Relaxed point defects in Nb2Mo2AlC3 (P63/mmc)

Each is one defect in a periodic cell, named by the atoms that it adds and removes. Nearby atoms may have rearranged, and its site needn't be the most stable one. Unless it was free, the lattice is the bulk crystal's, which may come from another functional.

One interstitial H atom (Al8C24HMo16Nb16), relaxed in r2SCAN with the lattice free:
65
Lattice="3.124 5.411 0 3.124 -5.411 0 0 0 -23.6986" pbc="T T T"
C 3.124 -0.004 -23.69
C 1.562 2.702 -23.69
C 4.686 2.701 -23.69
C 3.123 5.407 -23.69
Nb 3.123 -3.611 -22.341
Nb 1.562 -0.906 -22.341
Nb 4.686 -0.906 -22.341
Nb 3.124 1.8 -22.341
C 3.124 -1.808 -21.039
C 1.562 0.898 -21.039
C 4.686 0.898 -21.039
C 3.123 3.603 -21.039
Mo 3.123 -0.004 -19.99
Mo 1.562 2.702 -19.989
Mo 4.686 2.702 -19.99
Mo 3.124 5.407 -19.99
Al 3.124 -3.611 -17.78
Al 1.562 -0.906 -17.78
Al 4.686 -0.906 -17.78
Al 3.123 1.8 -17.78
Mo 3.124 -0.004 -15.57
Mo 1.562 2.702 -15.569
Mo 4.686 2.702 -15.57
Mo 3.124 5.407 -15.57
C 3.124 -1.808 -14.52
C 1.562 0.898 -14.52
C 4.686 0.898 -14.523
C 3.124 3.603 -14.52
Nb 3.122 -3.612 -13.218
Nb 1.562 -0.906 -13.22
Nb 4.686 -0.904 -13.218
Nb 3.125 1.799 -13.218
C 3.124 -0.004 -11.87
C 1.562 2.702 -11.87
C 4.686 2.702 -11.87
C 3.124 5.407 -11.87
Nb 3.122 -1.807 -10.516
Nb 1.562 0.897 -10.516
Nb 4.686 0.898 -10.512
Nb 3.125 3.604 -10.516
C 3.119 -3.614 -9.209
C 1.562 -0.906 -9.213
C 4.686 -0.9 -9.209
C 3.128 1.797 -9.209
Mo 3.126 -0.003 -8.159
Mo 6.246 -0.003 -8.159
Mo 1.562 2.702 -8.214
Mo 4.686 2.699 -8.159
Al 3.037 -1.757 -5.951
Al 1.562 0.798 -5.951
Al 3.21 3.653 -5.951
Al 4.686 0.898 -5.936
H 1.562 2.702 -5.438
Mo 3.123 -0.005 -3.692
Mo 1.562 2.702 -3.701
Mo 4.686 2.703 -3.692
Mo 3.125 5.406 -3.692
C 3.125 -3.611 -2.645
C 1.562 -0.906 -2.649
C 4.686 -0.907 -2.645
C 3.122 1.8 -2.645
Nb 3.121 -1.806 -1.345
Nb 1.562 0.895 -1.345
Nb 4.686 0.898 -1.343
Nb 3.126 3.605 -1.345

One interstitial N atom (Al14C42Mo28NNb28), relaxed in r2SCAN with the lattice free:
113
Lattice="6.2445 5.4079 0 1.5611 -8.1119 0 0 0 -23.675" pbc="T T T"
Nb 1.562 -6.311 -22.328
Nb 3.123 -3.607 -22.329
Nb 6.246 -3.607 -22.328
Nb 1.562 -0.902 -22.328
Nb 4.685 -0.902 -22.331
Nb 3.124 1.8 -22.331
Nb 6.245 1.801 -22.331
C 1.563 -4.508 -21.027
C 4.684 -4.507 -21.027
C 3.123 -1.805 -21.027
C 6.245 -1.803 -21.026
C 1.563 0.9 -21.026
C 4.685 0.9 -21.024
C 6.245 3.603 -21.026
Mo 3.124 -5.411 -19.977
Mo 1.561 -2.705 -19.977
Mo 4.686 -2.704 -19.977
Mo 0.001 -0.001 -19.977
Mo 3.123 -0.003 -19.977
Mo 6.247 -0.001 -19.977
Mo 4.683 2.703 -19.977
Al 1.559 -6.311 -17.762
Al 3.123 -3.607 -17.762
Al 6.247 -3.609 -17.762
Al 1.564 -0.9 -17.762
Al 4.685 -0.903 -17.762
Al 3.123 1.801 -17.762
Al 6.246 1.801 -17.762
Mo 3.124 -5.411 -15.547
Mo 1.561 -2.705 -15.547
Mo 4.686 -2.704 -15.547
Mo 0.001 -0.001 -15.547
Mo 3.123 -0.003 -15.547
Mo 6.247 -0.001 -15.547
Mo 4.683 2.703 -15.547
C 1.563 -4.507 -14.498
C 4.684 -4.507 -14.498
C 3.123 -1.805 -14.498
C 6.245 -1.803 -14.499
C 1.563 0.9 -14.499
C 4.685 0.9 -14.5
C 6.245 3.603 -14.499
Nb 1.562 -6.311 -13.196
Nb 3.123 -3.607 -13.195
Nb 6.246 -3.607 -13.196
Nb 1.562 -0.902 -13.196
Nb 4.685 -0.902 -13.193
Nb 3.124 1.8 -13.193
Nb 6.245 1.801 -13.193
C 3.125 -5.409 -11.843
C 1.562 -2.707 -11.843
C 4.683 -2.704 -11.843
C 0.001 -0.001 -11.848
C 3.122 0 -11.846
C 6.246 -0.003 -11.846
C 4.686 2.703 -11.846
Nb 1.56 -4.514 -10.488
Nb 4.691 -4.507 -10.488
Nb 3.119 -1.799 -10.488
Nb 6.249 -1.806 -10.492
Nb 1.559 0.898 -10.492
Nb 4.685 0.9 -10.496
Nb 6.245 3.608 -10.492
C 1.56 -6.341 -9.179
C 3.123 -3.607 -9.196
C 6.274 -3.593 -9.179
C 1.537 -0.885 -9.179
C 4.69 -0.903 -9.192
C 3.12 1.796 -9.192
C 6.243 1.807 -9.192
Mo 3.119 -5.412 -8.158
Mo 1.562 -2.701 -8.158
Mo 4.689 -2.707 -8.158
Mo 0.001 -0.001 -8.067
Mo 3.129 -0.003 -8.145
Mo 6.244 0.004 -8.145
Mo 4.68 2.699 -8.145
Al 1.589 -4.524 -5.925
Al 4.685 -4.477 -5.925
Al 3.096 -1.819 -5.925
Al 6.111 -1.748 -5.925
N 0.001 -0.001 -5.925
Al 4.685 0.9 -5.925
Al 1.678 0.989 -5.925
Al 6.265 3.459 -5.925
Mo 0.001 -0.001 -3.782
Mo 3.119 -5.412 -3.691
Mo 1.562 -2.701 -3.691
Mo 4.689 -2.707 -3.691
Mo 3.129 -0.003 -3.704
Mo 6.244 0.004 -3.704
Mo 4.68 2.699 -3.704
C 1.56 -6.341 -2.67
C 3.123 -3.607 -2.653
C 6.274 -3.593 -2.67
C 1.537 -0.885 -2.67
C 4.69 -0.903 -2.657
C 3.12 1.797 -2.657
C 6.243 1.807 -2.657
Nb 1.56 -4.514 -1.361
Nb 4.691 -4.507 -1.361
Nb 3.119 -1.799 -1.361
Nb 6.249 -1.806 -1.357
Nb 1.559 0.898 -1.357
Nb 4.685 0.9 -1.353
Nb 6.245 3.608 -1.357
C 3.125 -5.409 -0.006
C 1.562 -2.707 -0.006
C 4.683 -2.704 -0.006
C 0.001 -0.001 -0.001
C 3.122 0 -0.003
C 6.246 -0.003 -0.003
C 4.686 2.703 -0.003

One interstitial O atom (Al14C42Mo28Nb28O), relaxed in r2SCAN with the lattice free:
113
Lattice="6.2408 5.4047 0 1.5602 -8.107 0 0 0 -23.7282" pbc="T T T"
C 1.561 -8.1 -23.717
C 3.122 -5.396 -23.725
C 1.562 -2.696 -23.725
C 4.68 -2.695 -23.725
C 3.121 0.007 -23.722
C 6.242 0.007 -23.722
C 4.682 2.71 -23.722
Nb 1.561 -6.297 -22.371
Nb 3.121 -3.596 -22.373
Nb 6.241 -3.596 -22.371
Nb 1.562 -0.894 -22.371
Nb 4.682 -0.892 -22.373
Nb 3.122 1.808 -22.373
Nb 6.24 1.809 -22.373
C 1.561 -4.495 -21.068
C 4.681 -4.497 -21.068
C 3.122 -1.795 -21.068
C 6.241 -1.794 -21.068
C 1.562 0.909 -21.068
C 4.682 0.908 -21.067
C 6.242 3.61 -21.068
Mo 1.561 -8.1 -20.018
Mo 3.121 -5.398 -20.019
Mo 1.561 -2.695 -20.019
Mo 4.682 -2.695 -20.019
Mo 3.122 0.006 -20.017
Mo 6.243 0.008 -20.017
Mo 4.681 2.71 -20.017
Al 1.559 -6.3 -17.802
Al 3.121 -3.596 -17.802
Al 6.245 -3.597 -17.802
Al 1.56 -0.89 -17.802
Al 4.681 -0.894 -17.802
Al 3.121 1.81 -17.802
Al 6.243 1.809 -17.802
Mo 1.561 -8.1 -15.585
Mo 3.121 -5.398 -15.585
Mo 1.561 -2.695 -15.585
Mo 4.682 -2.695 -15.585
Mo 3.122 0.006 -15.587
Mo 6.243 0.008 -15.587
Mo 4.681 2.71 -15.587
C 1.562 -4.495 -14.535
C 4.681 -4.497 -14.535
C 3.122 -1.795 -14.535
C 6.241 -1.794 -14.536
C 1.562 0.909 -14.536
C 4.682 0.908 -14.537
C 6.242 3.61 -14.536
Nb 1.561 -6.297 -13.233
Nb 3.121 -3.596 -13.231
Nb 6.241 -3.596 -13.233
Nb 1.562 -0.894 -13.233
Nb 4.682 -0.892 -13.231
Nb 3.122 1.808 -13.231
Nb 6.24 1.809 -13.231
C 1.561 -8.1 -11.887
C 3.122 -5.396 -11.879
C 1.562 -2.696 -11.879
C 4.681 -2.695 -11.879
C 3.121 0.007 -11.882
C 6.242 0.007 -11.882
C 4.682 2.71 -11.882
Nb 1.559 -4.501 -10.524
Nb 4.687 -4.496 -10.524
Nb 3.119 -1.79 -10.524
Nb 6.245 -1.794 -10.531
Nb 1.56 0.905 -10.531
Nb 4.682 0.908 -10.527
Nb 6.24 3.613 -10.531
C 1.562 -6.307 -9.222
C 3.121 -3.596 -9.222
C 6.249 -3.591 -9.222
C 1.553 -0.889 -9.222
C 4.686 -0.892 -9.222
C 3.12 1.804 -9.222
C 6.238 1.812 -9.222
Mo 1.561 -8.1 -8.187
Mo 3.12 -5.403 -8.18
Mo 1.557 -2.691 -8.18
Mo 4.687 -2.693 -8.18
Mo 3.123 0.007 -8.17
Mo 6.242 0.009 -8.17
Mo 4.68 2.709 -8.17
O 1.561 -8.1 -5.938
Al 1.593 -4.544 -5.938
Al 4.707 -4.445 -5.938
Al 3.065 -1.798 -5.938
Al 6.094 -1.729 -5.938
Al 4.682 0.908 -5.938
Al 1.692 1.003 -5.938
Al 6.259 3.45 -5.938
Mo 1.561 -8.1 -3.689
Mo 3.12 -5.403 -3.696
Mo 1.557 -2.691 -3.696
Mo 4.687 -2.693 -3.696
Mo 3.123 0.007 -3.706
Mo 6.242 0.009 -3.706
Mo 4.68 2.709 -3.706
C 1.562 -6.307 -2.654
C 3.121 -3.596 -2.654
C 6.249 -3.591 -2.654
C 1.553 -0.889 -2.654
C 4.686 -0.892 -2.654
C 3.12 1.804 -2.654
C 6.238 1.812 -2.654
Nb 1.559 -4.501 -1.352
Nb 4.687 -4.496 -1.352
Nb 3.119 -1.79 -1.352
Nb 6.245 -1.794 -1.345
Nb 1.56 0.905 -1.345
Nb 4.682 0.908 -1.349
Nb 6.24 3.613 -1.345

One interstitial He atom (Al14C42HeMo28Nb28), relaxed in r2SCAN with the lattice free:
113
Lattice="6.248 5.4109 0 1.562 -8.1164 0 0 0 -23.7229" pbc="T T T"
C 3.122 -5.408 -23.719
C 1.56 -2.708 -23.715
C 4.689 -2.706 -23.715
C 0.003 0 -23.719
C 3.123 0.003 -23.715
C 6.246 -0.003 -23.719
C 4.686 2.705 -23.717
Nb 1.562 -6.313 -22.371
Nb 3.124 -3.607 -22.366
Nb 6.249 -3.606 -22.368
Nb 1.562 -0.902 -22.366
Nb 4.686 -0.902 -22.366
Nb 3.122 1.803 -22.368
Nb 6.249 1.802 -22.368
C 1.562 -4.508 -21.064
C 4.688 -4.508 -21.065
C 3.124 -1.804 -21.062
C 6.247 -1.805 -21.064
C 1.563 0.901 -21.064
C 4.684 0.903 -21.065
C 6.248 3.605 -21.065
Mo 3.124 -5.409 -20.019
Mo 1.562 -2.706 -20.013
Mo 4.686 -2.705 -20.013
Mo 0.002 -0.001 -20.019
Mo 3.124 0 -20.013
Mo 6.246 -0.001 -20.019
Mo 4.686 2.705 -20.015
Al 1.562 -6.313 -17.801
Al 3.125 -3.613 -17.801
Al 6.254 -3.607 -17.801
Al 1.556 -0.9 -17.801
Al 4.691 -0.898 -17.801
Al 3.121 1.809 -17.801
Al 6.245 1.799 -17.801
Mo 3.124 -5.409 -15.584
Mo 1.562 -2.706 -15.59
Mo 4.686 -2.705 -15.59
Mo 0.002 -0.001 -15.584
Mo 3.124 0 -15.59
Mo 6.246 -0.001 -15.584
Mo 4.686 2.705 -15.588
C 1.562 -4.507 -14.538
C 4.688 -4.508 -14.538
C 3.124 -1.804 -14.541
C 6.247 -1.805 -14.538
C 1.564 0.901 -14.538
C 4.684 0.903 -14.538
C 6.248 3.605 -14.538
Nb 1.562 -6.313 -13.232
Nb 3.124 -3.607 -13.236
Nb 6.249 -3.606 -13.235
Nb 1.562 -0.902 -13.236
Nb 4.686 -0.902 -13.236
Nb 3.122 1.803 -13.235
Nb 6.249 1.802 -13.235
C 3.122 -5.408 -11.885
C 1.56 -2.708 -11.888
C 4.689 -2.706 -11.888
C 0.003 0 -11.885
C 3.123 0.003 -11.888
C 6.246 -0.003 -11.885
C 4.686 2.705 -11.886
Nb 3.124 -1.804 -10.552
Nb 1.56 -4.518 -10.524
Nb 4.69 -4.512 -10.537
Nb 6.257 -1.801 -10.524
Nb 1.555 0.908 -10.524
Nb 4.687 0.907 -10.537
Nb 6.243 3.605 -10.537
C 3.108 -3.608 -9.251
C 1.57 -0.888 -9.251
C 4.694 -0.915 -9.251
C 1.562 -6.313 -9.151
C 6.243 -3.625 -9.227
C 3.142 1.808 -9.227
C 6.235 1.817 -9.227
Mo 3.173 -5.396 -8.196
Mo 1.558 -2.672 -8.201
Mo 4.659 -2.725 -8.201
Mo 3.155 -0.014 -8.201
Mo 6.211 0.035 -8.196
Mo 6.237 5.362 -8.196
Mo 4.686 2.705 -8.113
He 1.562 -6.313 -5.939
Al 4.529 -4.511 -5.94
Al 1.447 -4.166 -5.94
Al 6.008 -2.074 -5.94
Al 3.124 -1.804 -5.94
Al 1.916 0.83 -5.94
Al 4.767 0.767 -5.94
Al 6.325 3.745 -5.94
Mo 4.686 2.705 -3.767
Mo 3.172 -5.396 -3.684
Mo 1.559 -2.673 -3.679
Mo 4.659 -2.725 -3.679
Mo 3.154 -0.013 -3.679
Mo 6.211 0.034 -3.684
Mo 6.237 5.362 -3.684
C 1.562 -6.313 -2.728
C 6.243 -3.625 -2.653
C 3.142 1.808 -2.653
C 6.235 1.817 -2.653
C 3.108 -3.608 -2.63
C 1.57 -0.888 -2.63
C 4.694 -0.915 -2.63
Nb 1.56 -4.518 -1.356
Nb 6.257 -1.801 -1.356
Nb 1.555 0.908 -1.356
Nb 4.69 -4.512 -1.343
Nb 3.124 -1.804 -1.328
Nb 4.687 0.907 -1.343
Nb 6.243 3.605 -1.343

One interstitial B atom (Al14BC42Mo28Nb28), relaxed in r2SCAN with the lattice free:
113
Lattice="6.2477 5.4106 0 1.5619 -8.116 0 0 0 -23.6757" pbc="T T T"
C 3.126 -5.461 -23.628
C 1.562 -2.756 -23.628
C 4.686 -2.757 -23.628
C 3.125 -0.051 -23.631
C 6.249 -0.052 -23.628
C 4.689 2.654 -23.628
C 6.249 5.361 -23.628
Nb 1.56 -6.357 -22.272
Nb 3.121 -3.664 -22.272
Nb 6.249 -3.658 -22.286
Nb 1.566 -0.958 -22.282
Nb 4.691 -0.948 -22.282
Nb 3.119 1.753 -22.282
Nb 6.257 1.752 -22.272
C 4.679 -4.556 -20.975
C 3.122 -1.86 -20.98
C 6.256 -1.85 -20.975
C 1.561 0.856 -20.98
C 4.693 0.85 -20.98
C 6.25 3.547 -20.975
C 1.563 -4.56 -20.948
Mo 3.135 -5.463 -19.902
Mo 1.559 -2.747 -19.902
Mo 4.691 -2.734 -19.949
Mo 0.019 -0.065 -19.949
Mo 3.125 -0.051 -19.934
Mo 6.243 -0.059 -19.902
Mo 4.666 2.647 -19.949
Al 1.527 -6.323 -17.683
Al 3.108 -3.71 -17.683
Al 6.249 -3.658 -17.702
Al 4.575 -1.079 -17.736
Al 1.51 -0.793 -17.736
Al 3.291 1.718 -17.736
Al 6.303 1.764 -17.683
C 1.563 -4.56 -16.333
Mo 3.347 -5.586 -15.589
Mo 1.56 -2.502 -15.589
Mo 6.031 -0.181 -15.589
Mo 4.631 -2.767 -15.481
Mo 3.125 -0.051 -15.522
Mo 0.02 0.003 -15.481
Mo 4.725 2.611 -15.481
B 1.563 -4.56 -14.745
C 4.704 -4.574 -14.433
C 6.229 -1.863 -14.433
C 3.108 -1.836 -14.417
C 4.68 0.826 -14.417
C 1.588 0.857 -14.417
C 6.252 3.578 -14.433
Nb 1.564 -6.34 -13.151
Nb 3.104 -3.669 -13.151
Nb 6.269 1.74 -13.151
Nb 6.249 -3.658 -13.142
Nb 4.683 -0.956 -13.107
Nb 1.562 -0.948 -13.107
Nb 3.13 1.751 -13.107
C 3.126 -5.46 -11.791
C 1.562 -2.757 -11.791
C 4.681 -2.765 -11.789
C 3.125 -0.051 -11.772
C 6.25 -0.052 -11.791
C 4.698 2.654 -11.789
C 6.244 5.369 -11.789
Nb 1.563 -4.56 -10.448
Nb 4.684 -4.561 -10.441
Nb 3.118 -1.861 -10.439
Nb 6.25 -1.852 -10.441
Nb 4.697 0.847 -10.439
Nb 1.562 0.861 -10.439
Nb 6.251 3.554 -10.441
C 1.561 -6.364 -9.133
C 3.127 -3.66 -9.133
C 6.249 -3.658 -9.137
C 4.681 -0.957 -9.132
C 1.563 -0.946 -9.132
C 3.132 1.749 -9.132
C 6.249 1.755 -9.133
Mo 3.127 -5.466 -8.09
Mo 1.566 -2.752 -8.09
Mo 4.689 -2.756 -8.076
Mo 3.125 -0.051 -8.075
Mo 6.245 -0.051 -8.09
Mo 4.686 2.656 -8.076
Mo 6.248 5.358 -8.076
Al 1.563 -4.56 -5.87
Al 4.682 -4.563 -5.868
Al 3.118 -1.859 -5.868
Al 6.249 -1.848 -5.868
Al 4.695 0.846 -5.868
Al 1.564 0.859 -5.868
Al 6.255 3.553 -5.868
Mo 3.125 -5.462 -3.651
Mo 1.564 -2.756 -3.651
Mo 4.688 -2.757 -3.656
Mo 3.125 -0.051 -3.657
Mo 6.249 -0.051 -3.651
Mo 4.687 2.655 -3.656
Mo 6.249 5.359 -3.656
C 1.564 -6.364 -2.607
C 3.126 -3.657 -2.607
C 6.249 -3.658 -2.608
C 1.564 -0.951 -2.608
C 4.686 -0.953 -2.608
C 3.126 1.751 -2.608
C 6.248 1.753 -2.607
Nb 1.563 -4.56 -1.303
Nb 4.686 -4.56 -1.306
Nb 3.126 -1.855 -1.305
Nb 6.25 -1.853 -1.306
Nb 1.563 0.851 -1.305
Nb 4.687 0.851 -1.305
Nb 6.25 3.555 -1.306

One interstitial P atom (Al14C42Mo28Nb28P), relaxed in r2SCAN with the lattice free:
113
Lattice="7.8032 -2.7062 0.206 1.5628 -8.1119 -0.1031 -0.7761 -0.448 -23.8687" pbc="T T T"
C 1.136 -8.362 -23.944
C 4.252 -8.361 -23.835
C 2.698 -5.66 -23.838
C 1.132 -2.957 -23.838
C 7.377 -8.369 -23.732
C 5.82 -5.657 -23.732
C 4.254 -2.952 -23.735
Nb 1.09 -6.587 -22.558
Nb 5.775 -9.291 -22.455
Nb 4.21 -6.588 -22.455
Nb 2.65 -3.882 -22.451
Nb 1.088 -1.177 -22.455
Nb 7.332 -6.585 -22.352
Nb 5.772 -3.882 -22.351
C 2.61 -7.512 -21.221
C 1.047 -4.809 -21.221
C 7.29 -10.215 -21.117
C 5.729 -7.513 -21.118
C 4.169 -4.808 -21.117
C 2.605 -2.104 -21.117
C 7.288 -4.811 -21.015
Mo 1.014 -8.433 -20.244
Mo 4.135 -8.433 -20.138
Mo 2.574 -5.73 -20.138
Mo 1.01 -3.026 -20.137
Mo 7.255 -8.433 -20.035
Mo 5.694 -5.732 -20.035
Mo 4.133 -3.025 -20.034
Al 0.938 -6.674 -17.994
Al 5.621 -9.377 -17.89
Al 4.061 -6.674 -17.891
Al 2.499 -3.97 -17.89
Al 0.936 -1.265 -17.891
Al 7.18 -6.674 -17.788
Al 5.622 -3.969 -17.787
Mo 3.988 -8.519 -15.709
Mo 2.425 -5.813 -15.709
Mo 0.864 -3.111 -15.71
Mo 7.108 -8.518 -15.606
Mo 5.549 -5.815 -15.606
Mo 3.985 -3.111 -15.604
Mo 7.105 -3.113 -15.502
C 2.392 -7.636 -14.7
C 0.832 -4.933 -14.698
C 7.074 -10.339 -14.595
C 5.511 -7.638 -14.596
C 3.953 -4.934 -14.595
C 2.388 -2.23 -14.595
C 7.072 -4.932 -14.492
Nb 5.469 -9.466 -13.324
Nb 3.909 -6.761 -13.329
Nb 2.349 -4.056 -13.324
Nb 0.786 -1.352 -13.329
Nb 8.591 -9.465 -13.226
Nb 7.03 -6.762 -13.221
Nb 5.468 -4.056 -13.221
C 3.86 -8.59 -12.008
C 2.306 -5.888 -12.007
C 0.739 -3.183 -12.011
C 6.985 -8.586 -11.908
C 5.428 -5.887 -11.908
C 3.863 -3.181 -11.905
C 6.985 -3.178 -11.801
Nb 2.26 -7.712 -10.714
Nb 0.704 -5.012 -10.692
Nb 5.374 -7.717 -10.589
Nb 3.817 -5.001 -10.592
Nb 2.266 -2.307 -10.592
Nb 6.94 -5.004 -10.486
Nb 5.373 -2.313 -10.489
C 5.313 -9.547 -9.325
C 3.804 -6.829 -9.325
C 2.233 -4.151 -9.324
C 0.647 -1.456 -9.327
C 8.439 -9.522 -9.224
C 6.898 -6.838 -9.236
C 5.344 -4.11 -9.22
Mo 3.664 -8.649 -8.284
Mo 2.209 -6.028 -8.282
Mo 0.642 -3.281 -8.326
Mo 6.826 -8.663 -8.224
Mo 5.319 -5.922 -8.221
Mo 3.741 -3.252 -8.188
Mo 6.91 -3.191 -8.073
P 2.119 -7.795 -6.438
Al 2.251 -4.246 -5.953
Al 6.789 -6.899 -5.926
Al 4.127 -6.581 -5.898
Al 5.196 -4.047 -5.853
Al 0.592 -2.055 -5.929
Al 3.552 -1.594 -5.86
Al 7.838 -9.364 -5.829
Mo 2.037 -7.842 -3.873
Mo 5.163 -7.829 -3.663
Mo 8.258 -7.846 -3.561
Mo 6.724 -5.156 -3.561
Mo 3.589 -5.141 -3.643
Mo 2.033 -2.434 -3.642
Mo 5.154 -2.441 -3.54
C 3.551 -8.748 -2.721
C 1.99 -6.077 -2.722
C 6.68 -8.761 -2.577
C 5.125 -6.064 -2.577
C 3.558 -3.358 -2.568
C 8.235 -6.067 -2.474
C 6.7 -3.358 -2.515
Nb 3.508 -6.993 -1.364
Nb 0.394 -1.568 -1.363
Nb 8.208 -9.698 -1.26
Nb 1.951 -4.284 -1.346
Nb 6.637 -6.989 -1.236
Nb 5.078 -4.287 -1.243
Nb 3.516 -1.577 -1.242

One interstitial F atom (Al14C42FMo28Nb28), relaxed in r2SCAN with the lattice free:
113
Lattice="-6.2432 -5.4083 0 -7.8044 2.7046 0 0 0 -23.7608" pbc="T T T"
C -4.681 -2.696 -23.75
C -6.241 0.006 -23.75
C -3.121 0.008 -23.75
C -6.243 -5.401 -23.741
C -10.926 -2.697 -23.747
C -7.802 -2.698 -23.748
C -9.364 0.008 -23.746
Nb -9.364 -3.597 -22.398
Nb -6.242 -3.597 -22.397
Nb -10.924 -0.895 -22.398
Nb -7.804 -0.894 -22.398
Nb -4.682 -0.894 -22.399
Nb -1.561 -0.894 -22.397
Nb -6.242 1.81 -22.396
C -7.804 -4.499 -21.094
C -12.485 -1.795 -21.094
C -9.364 -1.795 -21.094
C -6.242 -1.794 -21.095
C -3.122 -1.796 -21.095
C -7.804 0.907 -21.094
C -4.68 0.908 -21.094
Mo -6.242 -5.401 -20.047
Mo -10.925 -2.698 -20.043
Mo -7.803 -2.697 -20.043
Mo -4.681 -2.697 -20.046
Mo -9.364 0.007 -20.043
Mo -6.242 0.007 -20.045
Mo -3.121 0.007 -20.046
Al -9.365 -3.6 -17.829
Al -6.243 -3.604 -17.829
Al -10.926 -0.892 -17.829
Al -7.801 -0.895 -17.829
Al -4.681 -0.895 -17.829
Al -1.555 -0.892 -17.829
Al -6.247 1.814 -17.829
Mo -6.242 -5.401 -15.612
Mo -10.925 -2.698 -15.615
Mo -7.803 -2.697 -15.615
Mo -4.681 -2.697 -15.612
Mo -9.364 0.007 -15.615
Mo -6.242 0.007 -15.613
Mo -3.121 0.007 -15.612
C -7.804 -4.499 -14.564
C -12.485 -1.795 -14.564
C -9.364 -1.795 -14.564
C -6.242 -1.794 -14.563
C -3.122 -1.796 -14.564
C -7.804 0.907 -14.564
C -4.68 0.908 -14.564
Nb -9.364 -3.597 -13.26
Nb -6.242 -3.597 -13.261
Nb -10.924 -0.895 -13.26
Nb -7.804 -0.894 -13.26
Nb -4.682 -0.894 -13.259
Nb -1.561 -0.894 -13.261
Nb -6.242 1.81 -13.262
C -6.243 -5.401 -11.917
C -10.926 -2.697 -11.911
C -7.802 -2.698 -11.91
C -4.681 -2.696 -11.908
C -9.364 0.008 -11.912
C -6.241 0.006 -11.908
C -3.121 0.008 -11.908
Nb -7.796 -4.495 -10.555
Nb -12.487 -1.802 -10.557
Nb -9.364 -1.797 -10.557
Nb -6.244 -1.804 -10.555
Nb -3.112 -1.791 -10.558
Nb -7.809 0.912 -10.559
Nb -4.687 0.914 -10.557
C -9.353 -3.593 -9.254
C -10.925 -0.902 -9.258
C -7.81 -0.89 -9.258
C -4.679 -0.892 -9.259
C -6.247 -3.597 -9.235
C -1.555 -0.898 -9.242
C -6.248 1.809 -9.244
Mo -6.244 -5.402 -8.248
Mo -10.909 -2.696 -8.193
Mo -7.817 -2.673 -8.175
Mo -4.677 -2.695 -8.22
Mo -9.374 -0.014 -8.188
Mo -6.243 0.002 -8.217
Mo -3.115 0.012 -8.215
F -6.238 -5.243 -5.949
Al -8.161 -4.363 -5.949
Al -6.101 -1.903 -5.949
Al -9.409 -1.826 -5.949
Al -3.043 -1.661 -5.949
Al -12.195 -1.553 -5.949
Al -7.749 0.404 -5.949
Al -4.846 0.913 -5.949
Mo -10.909 -2.696 -3.705
Mo -7.817 -2.673 -3.722
Mo -4.677 -2.695 -3.677
Mo -9.374 -0.014 -3.709
Mo -6.243 0.002 -3.68
Mo -3.115 0.012 -3.683
Mo -6.244 -5.402 -3.649
C -6.247 -3.597 -2.663
C -1.555 -0.898 -2.655
C -6.248 1.809 -2.654
C -9.353 -3.593 -2.644
C -10.925 -0.902 -2.639
C -7.81 -0.89 -2.64
C -4.679 -0.892 -2.638
Nb -7.796 -4.495 -1.342
Nb -12.487 -1.802 -1.34
Nb -9.364 -1.797 -1.34
Nb -6.244 -1.804 -1.342
Nb -3.112 -1.791 -1.34
Nb -7.809 0.912 -1.338
Nb -4.687 0.914 -1.34
